Relaxed crystal structures

LaAl3 (P63/mmc), relaxed in PBEsol:
{"group": "P6_3/mmc", "cell": {"a": 6.598, "c": 4.599}, "sites": [["La", "2c", "1/3", "2/3", 0.25], ["Al", "6h", 0.8606, 0.7212, 0.25]]}

AcAl2 (P6/mmm), relaxed in PBEsol:
{"group": "P6/mmm", "cell": {"a": 4.501, "c": 4.614}, "sites": [["Ac", "1a", 0, 0, 0], ["Al", "2d", "1/3", "2/3", 0.5]]}

AcAl4 (I4/mmm), relaxed in PBEsol:
{"group": "I4/mmm", "cell": {"a": 4.445, "c": 11.077}, "sites": [["Ac", "2a", 0, 0, 0], ["Al", "4d", 0, 0.5, 0.25], ["Al", "4e", 0, 0, 0.3823]]}

BaAl4 (Cmcm), relaxed in r2SCAN:
{"group": "Cmcm", "cell": {"a": 4.58, "b": 12.303, "c": 8.48}, "sites": [["Ba", "4c", 0, 0.0763, 0.25], ["Al", "8f", 0, 0.2195, 0.5953], ["Al", "8f", 0, 0.4027, 0.0855]]}

BaAl2Sn2 (Pnma), relaxed in r2SCAN:
{"group": "Pnma", "cell": {"a": 10.752, "b": 4.606, "c": 11.757}, "sites": [["Ba", "4c", 0.2458, 0.25, 0.3241], ["Al", "4c", 0.0441, 0.25, 0.6242], ["Al", "4c", 0.102, 0.25, 0.0463], ["Sn", "4c", 0.4716, 0.25, 0.6559], ["Sn", "4c", 0.3571, 0.25, 0.0403]]}

BaAl4 (Imma), relaxed in r2SCAN:
{"group": "Imma", "cell": {"a": 4.489, "b": 7.554, "c": 14.023}, "sites": [["Ba", "4e", 0, 0.25, 0.1278], ["Al", "4e", 0, 0.25, 0.8849], ["Al", "4b", 0, 0, 0.5], ["Al", "8h", 0, 0.9243, 0.3069]]}
